Relaxed structures from a DFT study of the 180° domain wall on (11-20) in wurtzite Al0.833Yb0.167N

They can include metastable forms and reference structures, such as a clean host or a free molecule. Learned potentials proposed many of the starting structures, and made any amorphous part.

The alloy with the wall at one place (Al100N120Yb20), relaxed in r2SCAN+rVV10:
240
Lattice="10.1065 0 0 0 11.1293 0 -0.0512 2.9086 24.1491" pbc="T T T"
N 0.42 10.307 0.621
N 2.766 3.123 0.715
Yb 4.993 3.136 0.744
N 7.791 3.09 0.831
Al 9.801 3.144 0.814
N 0.237 4.915 0.806
Al 9.871 8.605 0.774
N 2.96 8.675 0.82
Al 2.299 10.419 0.751
N 5.356 10.485 0.824
Al 2.188 4.932 0.898
Al 7.385 4.95 0.871
N 5.501 5.202 0.911
Al 4.839 8.675 0.856
Al 7.297 10.539 0.87
N 7.964 8.799 1.126
N 0.443 7.563 2.158
Al 4.668 0.297 2.347
N 2.719 0.37 2.317
N 7.863 0.435 2.293
Yb 10.017 0.377 2.34
Al 2.268 2.259 2.343
Al 2.298 7.666 2.273
N 0.392 2.474 2.414
Al 9.856 5.834 2.381
Al 4.791 5.914 2.425
N 7.954 5.882 2.428
N 5.369 7.736 2.398
N 5.412 2.019 2.547
Al 7.311 2.185 2.452
N 2.874 5.829 2.452
Al 7.28 7.693 2.488
N 2.751 8.689 3.829
N 5.422 4.873 3.887
Al 4.682 8.621 3.904
N 5 10.489 3.943
N 2.877 3.051 3.974
Al 4.797 3.065 3.967
N 7.946 3.118 4.012
Al 9.869 3.183 4.043
Al 2.271 4.871 4.013
Al 7.335 4.931 3.99
N 0.345 5.016 4.046
Yb 9.959 8.581 4.008
Al 2.364 10.568 4.025
N 7.792 8.486 4.087
Yb 7.204 10.557 4.094
N 0.465 10.631 4.223
N 5.285 7.543 5.396
N 5.4 2.177 5.501
Al 4.833 5.702 5.464
Al 4.707 11.536 5.508
Al 2.275 2.199 5.609
Al 7.349 2.244 5.626
N 0.387 2.267 5.632
N 2.944 5.553 5.629
N 7.909 5.822 5.597
Al 7.289 7.611 5.613
Al 9.806 5.822 5.673
Yb 2.379 7.641 5.712
N 2.824 11.48 5.695
Al 9.942 11.56 5.704
N 8.089 11.645 5.759
N 0.232 7.6 5.888
N 5.644 10.674 6.83
Al 4.798 3.116 7.035
N 5.513 4.838 6.95
N 2.867 3.071 7.237
N 7.986 3.145 7.172
Al 9.861 3.109 7.23
N 0.303 4.913 7.235
Al 2.196 4.859 7.227
Al 7.373 4.928 7.185
Yb 4.969 8.723 7.185
N 7.815 8.683 7.219
Al 7.469 10.618 7.185
Al 9.765 8.678 7.309
N 0.257 10.543 7.296
Al 2.173 10.579 7.324
N 2.802 8.823 7.486
N 5.487 2.303 8.5
Al 7.358 2.27 8.7
Yb 4.786 5.929 8.694
Yb 4.979 11.432 8.729
Al 2.248 2.15 8.799
N 0.309 2.191 8.823
N 2.548 5.94 8.787
N 7.923 5.919 8.772
Al 9.926 5.923 8.789
Al 9.818 11.517 8.84
N 0.182 7.788 8.895
Al 2.119 7.794 8.897
Al 7.419 7.752 8.88
N 2.738 11.487 8.878
N 7.819 11.508 8.853
N 5.534 7.863 9.027
N 7.446 3.268 10.295
Yb 5.184 3.095 10.437
Al 8.102 4.987 10.445
Al 0.489 3.146 10.487
N 2.425 3.121 10.476
Al 2.727 5.034 10.519
N 10.041 4.962 10.474
Al 0.327 8.74 10.545
N 2.239 8.706 10.546
N 7.518 8.684 10.532
Al 2.915 10.47 10.512
Al 7.981 10.491 10.5
N 9.894 10.566 10.466
N 4.59 5.067 10.566
Al 5.541 8.751 10.635
N 4.813 10.427 10.64
Yb 8.019 2.178 12.045
N 7.261 11.297 12.029
Al 0.452 11.403 12.016
N 4.691 1.914 12.146
Al 2.797 2.102 12.118
N 0.107 2.192 12.115
Al 0.363 5.928 12.098
N 7.68 5.886 12.084
N 2.277 5.958 12.129
Al 2.856 7.819 12.096
Al 8.083 7.766 12.067
N 9.96 7.754 12.102
N 4.721 8.001 12.133
Al 5.379 11.334 12.136
N 2.317 11.383 12.059
Yb 5.473 6.02 12.18
N 9.8 10.387 13.424
N 7.26 8.707 13.495
Al 7.913 10.457 13.553
N 2.42 3.142 13.743
Al 0.482 3.2 13.741
Al 2.828 5.028 13.733
Al 8.072 4.952 13.743
N 9.986 5.012 13.72
Al 0.435 8.655 13.668
N 2.345 8.703 13.738
Al 5.369 8.747 13.703
Al 2.936 10.551 13.659
N 7.426 3.196 13.828
N 4.854 10.55 13.774
Yb 5.251 3.059 13.861
N 4.664 5.097 13.902
N 2.288 11.579 15.083
Yb 0.137 11.492 15.229
N 9.842 2.484 15.334
N 7.304 5.702 15.314
Al 0.415 5.924 15.338
N 2.299 5.879 15.336
Al 2.922 7.681 15.28
N 4.934 7.739 15.29
Yb 7.844 7.776 15.335
N 10.008 7.768 15.284
Al 5.493 11.384 15.343
N 7.533 11.445 15.258
Al 2.872 2.191 15.393
Al 7.956 2.308 15.381
Al 5.396 5.882 15.382
N 4.785 1.997 15.699
N 4.906 10.364 16.765
Al 0.367 3.234 16.938
N 2.264 3.171 16.924
Al 2.888 4.982 16.922
N 4.804 4.981 16.922
Al 7.953 4.963 16.929
N 9.875 5.052 16.944
N 2.242 8.395 16.866
Al 5.424 8.618 16.92
Yb 2.757 10.481 16.881
Al 5.415 3.203 17.024
N 7.343 3.171 16.963
Al 0.383 8.567 16.957
Al 7.997 10.557 16.977
N 9.98 10.425 17.139
N 7.329 8.796 17.2
N 4.741 7.6 18.322
N 7.475 11.673 18.344
Al 2.867 7.642 18.435
Al 7.995 2.315 18.517
N 9.915 2.272 18.522
Al 5.413 5.865 18.482
N 7.347 5.893 18.495
Yb 5.304 11.639 18.466
Al 2.854 2.38 18.57
N 4.723 2.575 18.621
N 2.281 5.834 18.552
Al 0.372 5.889 18.556
Al 7.996 7.694 18.595
N 9.909 7.71 18.558
Al 0.449 11.566 18.601
N 2.368 11.691 18.664
N 2.372 8.779 19.914
Al 0.365 3.179 20.125
N 7.348 3.216 20.102
Al 2.892 4.958 20.136
Al 7.941 5.009 20.105
N 9.844 4.993 20.126
N 4.832 5.098 20.135
Al 0.44 8.707 20.072
Yb 8.009 10.564 20.102
N 2.26 3.176 20.157
Al 5.417 3.272 20.179
N 7.495 8.454 20.212
Yb 5.314 8.584 20.166
N 0.07 10.591 20.185
Al 2.817 10.651 20.182
N 4.721 10.645 20.288
N 7.191 11.789 21.637
N 2.183 5.667 21.719
Al 0.328 5.83 21.749
Al 5.473 5.86 21.749
N 7.406 5.851 21.743
Al 5.338 11.631 21.719
Al 2.89 13.399 21.716
N 4.779 13.413 21.702
N 9.87 13.376 21.684
Al 7.943 13.471 21.697
Yb 2.681 7.748 21.848
Al 8.064 7.65 21.779
N -0.044 7.759 21.756
Al 0.437 11.555 21.792
N 2.344 11.556 21.813
N 4.842 7.602 22.046
N 4.791 4.832 23.126
Al 0.393 3.155 23.238
Al 5.414 3.123 23.259
N 2.315 3.152 23.277
N 7.346 3.173 23.304
Al 2.882 4.912 23.265
Al 7.932 4.955 23.333
N 7.415 8.531 23.275
N 4.988 10.615 23.326
N 9.846 10.619 23.255
N 9.844 4.962 23.366
Al 5.474 8.74 23.352
Al 0.31 8.851 23.364
Al 2.956 10.643 23.354
Yb 7.637 10.665 23.387
N 2.223 8.966 23.558

The alloy with the wall at one place (Al100N120Yb20), relaxed in r2SCAN+rVV10:
240
Lattice="10.1065 0 0 0 11.1293 0 -0.0512 2.9086 24.1491" pbc="T T T"
N 0.426 10.306 0.625
N 2.77 3.124 0.725
Yb 4.996 3.134 0.759
N 7.793 3.091 0.835
Al 9.805 3.145 0.818
N 0.242 4.915 0.812
Al 9.875 8.605 0.778
N 2.964 8.675 0.824
Al 2.305 10.42 0.757
N 5.359 10.487 0.832
Al 2.193 4.932 0.906
Al 7.386 4.95 0.875
N 5.502 5.201 0.918
Al 4.843 8.676 0.859
Al 7.3 10.539 0.872
N 7.968 8.8 1.129
N 0.447 7.561 2.161
N 2.725 0.37 2.324
N 7.869 0.437 2.291
Yb 10.021 0.378 2.34
Al 2.302 7.666 2.278
Al 4.674 0.296 2.36
Al 2.273 2.26 2.353
N 0.398 2.474 2.415
Al 9.86 5.833 2.386
Al 4.794 5.913 2.434
N 7.957 5.88 2.43
N 5.373 7.736 2.4
Al 7.315 2.184 2.454
N 2.877 5.829 2.463
Al 7.285 7.69 2.489
N 5.416 2.018 2.565
N 2.756 8.692 3.833
N 5.423 4.872 3.899
Al 4.688 8.621 3.907
N 2.881 3.052 3.987
Al 4.798 3.066 3.985
N 7.948 3.115 4.008
Al 9.872 3.18 4.041
Al 2.272 4.87 4.025
Al 7.338 4.928 3.989
Yb 9.965 8.577 4.011
N 5.015 10.487 3.957
Al 2.362 10.569 4.027
N 0.348 5.012 4.053
N 7.8 8.479 4.086
Yb 7.219 10.55 4.087
N 0.464 10.63 4.222
N 5.29 7.54 5.393
N 5.396 2.179 5.527
Al 4.827 5.702 5.475
Al 4.715 11.534 5.519
Al 2.285 2.202 5.624
Al 7.345 2.238 5.617
N 0.394 2.262 5.625
N 2.939 5.551 5.647
N 7.916 5.819 5.591
Al 7.296 7.605 5.61
Al 9.816 5.814 5.684
Yb 2.386 7.642 5.715
N 2.829 11.48 5.695
Al 9.936 11.555 5.704
N 8.081 11.639 5.76
N 0.239 7.59 5.888
N 5.631 10.695 6.872
N 5.502 4.852 6.969
Al 4.831 3.108 7.08
N 7.97 3.144 7.14
Al 9.839 3.106 7.2
Al 7.369 4.927 7.165
Yb 4.987 8.723 7.181
N 7.811 8.68 7.211
Al 7.464 10.621 7.197
N 2.879 3.062 7.276
N 0.305 4.913 7.265
Al 2.211 4.859 7.258
Al 9.78 8.662 7.307
N 0.254 10.52 7.278
Al 2.164 10.575 7.301
N 2.819 8.825 7.485
N 5.559 2.316 8.578
Al 7.421 2.257 8.715
Yb 4.843 5.897 8.75
N 7.898 5.953 8.742
Yb 4.889 11.457 8.736
N 0.249 2.154 8.772
Al 2.123 2.169 8.812
N 2.625 5.902 8.849
Al 9.836 5.925 8.812
N 0.256 7.776 8.9
Al 2.168 7.796 8.93
Al 7.391 7.789 8.885
Al 9.809 11.446 8.855
N 2.687 11.51 8.872
N 7.864 11.46 8.871
N 5.532 7.896 9.066
N 8.059 3.257 10.168
Yb 4.673 3.058 10.368
Al 9.934 3.162 10.357
N 5.619 4.905 10.421
Al 7.46 5.015 10.362
N 7.964 8.673 10.445
N 0.326 10.508 10.403
Al 2.218 10.533 10.441
N 2.438 3.131 10.457
N 0.184 5.044 10.464
Al 2.069 5.017 10.48
N 2.821 8.691 10.499
Al 4.753 8.75 10.526
Al 9.839 8.684 10.494
Al 7.313 10.463 10.455
N 5.429 10.471 10.585
N 5.404 1.971 11.997
Yb 7.604 2.215 12.001
N 2.683 5.883 12.047
N 0.315 7.736 12.039
Al 2.239 7.724 12.037
Al 7.277 7.848 11.995
N 7.979 11.273 11.953
Al 4.777 11.402 12.045
Al 9.855 11.362 11.959
N 2.79 11.472 11.995
Al 2.106 2.128 12.06
N 0.143 2.162 12.092
Yb 4.937 5.957 12.116
N 7.807 5.969 12.079
Al 9.78 5.975 12.053
N 5.361 7.997 12.072
N 9.913 10.352 13.524
N 7.318 8.809 13.599
Al 8.003 10.48 13.611
N 2.334 3.119 13.724
N 9.907 5.041 13.721
Al 0.456 8.643 13.708
N 2.395 8.677 13.714
Al 5.419 8.805 13.727
Al 2.899 10.534 13.671
N 4.833 10.583 13.749
Al 0.346 3.234 13.756
Al 2.797 4.976 13.753
Al 7.965 4.975 13.793
Yb 5.219 3.01 13.855
N 7.398 3.228 13.897
N 4.653 5.024 13.983
N 2.293 11.572 15.091
Al 0.397 5.921 15.338
N 2.28 5.87 15.325
Al 2.94 7.671 15.264
N 4.931 7.743 15.275
N 10.028 7.758 15.298
Al 5.495 11.391 15.327
Yb 0.158 11.522 15.264
N 7.538 11.477 15.267
Al 2.845 2.191 15.395
Al 7.939 2.324 15.409
N 9.82 2.509 15.361
N 7.282 5.731 15.364
Al 5.394 5.883 15.402
Yb 7.872 7.784 15.358
N 4.761 1.988 15.716
N 4.919 10.362 16.749
N 2.255 3.175 16.927
Al 2.882 4.987 16.927
N 4.792 4.993 16.947
N 2.255 8.392 16.856
Al 5.43 8.615 16.916
Yb 2.773 10.478 16.887
Al 0.358 3.248 16.956
Al 5.402 3.214 17.03
N 7.328 3.183 16.993
Al 7.943 4.971 16.955
N 9.866 5.061 16.956
Al 0.396 8.569 16.965
Al 7.998 10.566 16.983
N 7.333 8.803 17.212
N 9.983 10.425 17.151
N 4.745 7.609 18.325
N 7.475 11.68 18.349
Al 2.872 7.646 18.435
Al 7.99 2.322 18.533
N 9.913 2.275 18.533
Al 5.411 5.872 18.498
N 7.346 5.903 18.517
Yb 5.306 11.646 18.454
Al 2.853 2.384 18.575
N 4.719 2.579 18.63
N 2.278 5.84 18.557
Al 0.37 5.896 18.565
Al 7.999 7.702 18.606
N 9.913 7.716 18.565
Al 0.452 11.569 18.61
N 2.371 11.694 18.665
N 2.375 8.786 19.913
Al 0.365 3.183 20.134
N 7.348 3.222 20.117
Al 2.892 4.962 20.143
Al 7.942 5.014 20.119
N 9.845 4.997 20.135
N 4.831 5.103 20.148
Al 0.442 8.714 20.078
Yb 8.01 10.571 20.106
N 2.26 3.18 20.164
Al 5.417 3.276 20.187
N 7.499 8.462 20.222
Yb 5.318 8.592 20.169
N 0.073 10.596 20.193
Al 2.822 10.657 20.184
N 4.726 10.655 20.283
N 7.194 11.792 21.643
N 2.186 5.671 21.727
Al 5.341 11.636 21.72
Al 2.892 13.402 21.722
N 4.78 13.417 21.71
N 9.872 13.378 21.692
Al 7.945 13.475 21.706
Al 0.33 5.834 21.757
Al 5.473 5.866 21.759
N 7.407 5.856 21.753
Al 8.067 7.655 21.787
N -0.04 7.763 21.763
Yb 2.684 7.753 21.849
Al 0.44 11.557 21.799
N 2.347 11.558 21.817
N 4.843 7.609 22.048
N 4.794 4.837 23.136
Al 0.397 3.157 23.244
Al 5.415 3.127 23.266
N 2.32 3.155 23.284
N 7.347 3.176 23.31
Al 2.886 4.916 23.273
Al 7.934 4.957 23.34
N 7.416 8.533 23.283
N 4.991 10.617 23.328
N 9.85 10.62 23.26
N 9.846 4.963 23.372
Al 5.475 8.741 23.358
Al 0.315 8.853 23.371
Al 2.961 10.644 23.358
Yb 7.64 10.665 23.391
N 2.229 8.966 23.564

The alloy with the wall at one place (Al100N120Yb20), relaxed in r2SCAN+rVV10:
240
Lattice="10.1065 0 0 0 11.1293 0 -0.0512 2.9086 24.1491" pbc="T T T"
N 0.425 10.304 0.625
N 2.768 3.121 0.726
Yb 4.993 3.131 0.76
N 7.791 3.089 0.839
Al 9.804 3.145 0.819
N 0.241 4.914 0.812
Al 9.874 8.604 0.776
N 2.961 8.673 0.824
Al 2.305 10.419 0.757
N 5.356 10.485 0.835
Al 2.191 4.931 0.906
Al 7.382 4.947 0.881
N 5.497 5.197 0.923
Al 4.84 8.674 0.861
Al 7.297 10.536 0.873
N 7.966 8.797 1.13
N 0.445 7.559 2.16
N 2.723 0.368 2.326
N 7.865 0.436 2.291
Yb 10.018 0.378 2.337
Al 2.299 7.665 2.279
Al 4.671 0.295 2.364
Al 2.27 2.259 2.355
N 0.395 2.474 2.417
Al 9.857 5.831 2.387
Al 4.789 5.911 2.437
N 7.954 5.879 2.433
N 5.368 7.735 2.404
Al 7.311 2.183 2.456
N 2.873 5.827 2.465
Al 7.28 7.688 2.489
N 5.412 2.018 2.569
N 2.751 8.692 3.835
N 5.418 4.872 3.905
Al 4.684 8.621 3.912
N 2.875 3.052 3.99
Al 4.793 3.066 3.99
N 7.942 3.113 4.01
Al 9.867 3.179 4.042
Al 2.266 4.87 4.027
Al 7.333 4.928 3.991
Yb 9.96 8.577 4.008
N 5.014 10.488 3.965
Al 2.354 10.57 4.029
N 0.342 5.011 4.053
N 7.794 8.478 4.086
Yb 7.217 10.549 4.087
N 0.455 10.631 4.22
N 5.281 7.544 5.402
N 5.388 2.179 5.534
Al 4.819 5.705 5.479
Al 4.709 11.533 5.528
Al 2.277 2.2 5.627
Al 7.337 2.237 5.618
N 0.386 2.261 5.625
N 2.932 5.553 5.649
N 7.909 5.82 5.592
Al 7.287 7.606 5.61
Al 9.81 5.815 5.682
Yb 2.381 7.645 5.721
N 2.822 11.479 5.696
Al 9.928 11.554 5.703
N 8.071 11.637 5.765
N 0.234 7.591 5.882
N 5.618 10.701 6.893
N 5.493 4.853 6.972
Al 4.818 3.111 7.085
N 7.962 3.145 7.139
Al 9.833 3.107 7.2
Al 7.359 4.926 7.163
Yb 4.98 8.725 7.196
N 7.802 8.679 7.209
Al 7.453 10.621 7.204
N 2.867 3.062 7.28
N 0.298 4.914 7.262
Al 2.207 4.86 7.26
Al 9.778 8.661 7.302
N 0.249 10.52 7.271
Al 2.161 10.576 7.305
N 2.813 8.826 7.496
N 5.543 2.34 8.595
Al 7.408 2.265 8.71
N 7.873 5.946 8.746
N 0.238 2.154 8.772
Al 2.113 2.17 8.823
Yb 4.853 5.894 8.763
Al 9.815 5.919 8.808
Al 9.801 11.449 8.845
Yb 4.891 11.467 8.761
N 2.636 5.898 8.852
N 0.262 7.764 8.887
Al 2.178 7.792 8.944
Al 7.38 7.786 8.88
N 2.688 11.513 8.874
N 7.852 11.467 8.882
N 5.521 7.898 9.085
N 8.035 3.256 10.169
Yb 4.653 3.075 10.386
Al 9.916 3.153 10.361
N 0.166 5.031 10.441
Al 7.444 5.021 10.388
N 7.968 8.665 10.416
N 0.319 10.513 10.375
Al 2.22 10.536 10.439
N 2.418 3.129 10.472
N 5.589 4.943 10.485
Al 2.042 5.013 10.461
N 2.83 8.679 10.531
Al 9.84 8.681 10.46
Al 7.325 10.447 10.461
Al 4.785 8.753 10.566
N 5.435 10.479 10.608
N 5.39 1.954 12.001
Yb 7.531 2.175 11.955
N 0.292 7.723 12.023
Al 7.338 7.832 12.006
N 8 11.231 12.005
Al 9.849 11.341 11.961
N 2.813 11.47 12.008
N 0.113 2.166 12.115
Al 2.088 2.163 12.127
N 2.589 5.89 12.059
N 7.863 5.949 12.082
Al 9.789 5.93 12.064
Yb 4.782 6.023 12.114
Al 2.177 7.764 12.095
N 5.472 8.035 12.142
Al 4.751 11.38 12.092
N 0.381 10.348 13.368
N 7.946 8.777 13.475
Al 2.235 10.496 13.541
Al 2.135 4.919 13.637
Al 9.831 8.646 13.554
Al 7.31 10.505 13.555
N 2.698 3.119 13.672
Al 9.731 3.251 13.721
N 0.204 5.018 13.659
Al 7.317 5.044 13.723
N 2.882 8.674 13.658
Al 4.809 8.784 13.704
N 5.395 10.575 13.699
Yb 4.965 3.043 13.776
N 7.758 3.239 13.825
N 5.428 5.081 13.839
N 2.255 11.585 15.067
Yb 0.044 11.48 15.19
N 2.325 5.854 15.29
Al 2.939 7.637 15.285
N 4.986 7.738 15.318
N 9.979 7.776 15.283
N 7.565 11.475 15.301
Al 2.824 2.183 15.369
N 9.815 2.465 15.405
N 7.39 5.778 15.445
Al 5.474 5.911 15.449
Al 0.375 5.953 15.352
Yb 7.772 7.838 15.381
Al 5.51 11.424 15.369
Al 7.923 2.313 15.457
N 4.805 2.012 15.687
N 4.874 10.376 16.734
N 2.241 8.38 16.843
Yb 2.723 10.487 16.841
N 2.271 3.167 16.913
Al 2.884 4.98 16.903
N 4.794 4.99 16.919
Al 0.378 8.566 16.94
Al 5.411 8.643 16.949
Al 0.38 3.231 16.953
Al 5.41 3.215 17.019
N 7.328 3.203 17
Al 7.996 4.981 16.982
N 9.908 5.05 16.965
Al 8.008 10.579 17.014
N 9.989 10.432 17.133
N 7.307 8.846 17.27
N 4.737 7.607 18.334
Al 2.864 7.648 18.433
N 7.46 11.7 18.357
Al 7.991 2.332 18.541
N 9.916 2.277 18.539
N 2.29 5.836 18.548
Al 5.412 5.869 18.494
N 7.35 5.906 18.532
Yb 5.283 11.64 18.457
Al 2.856 2.382 18.567
N 4.724 2.58 18.621
Al 0.385 5.896 18.57
Al 7.999 7.705 18.622
N 9.912 7.716 18.558
Al 0.456 11.574 18.6
N 2.378 11.69 18.653
N 2.367 8.782 19.91
Al 0.368 3.183 20.135
N 7.349 3.226 20.122
Al 2.896 4.96 20.138
Al 7.944 5.018 20.13
N 9.849 4.999 20.138
N 4.834 5.099 20.143
Al 0.437 8.714 20.074
Yb 8.004 10.573 20.103
N 2.263 3.177 20.158
Al 5.419 3.273 20.184
N 7.504 8.462 20.24
Yb 5.324 8.586 20.178
N 0.068 10.598 20.183
Al 2.818 10.651 20.176
N 4.724 10.646 20.288
N 7.193 11.791 21.644
N 2.188 5.669 21.725
Al 5.34 11.632 21.722
Al 2.892 13.399 21.719
N 4.78 13.414 21.707
N 9.872 13.377 21.693
Al 7.945 13.473 21.709
Al 0.332 5.833 21.759
Al 5.473 5.862 21.76
N 7.407 5.855 21.762
Al 8.069 7.652 21.799
N -0.038 7.761 21.765
Yb 2.681 7.752 21.847
Al 0.438 11.555 21.793
N 2.345 11.555 21.812
N 4.841 7.604 22.054
N 4.793 4.833 23.136
Al 0.397 3.154 23.244
Al 5.413 3.123 23.266
N 2.32 3.152 23.282
N 7.346 3.172 23.312
Al 2.885 4.913 23.272
Al 7.933 4.954 23.345
N 7.413 8.53 23.291
N 4.989 10.615 23.33
N 9.85 10.618 23.258
N 9.846 4.961 23.375
Al 5.472 8.738 23.363
Al 0.316 8.852 23.371
Al 2.958 10.643 23.357
Yb 7.64 10.662 23.391
N 2.229 8.964 23.565
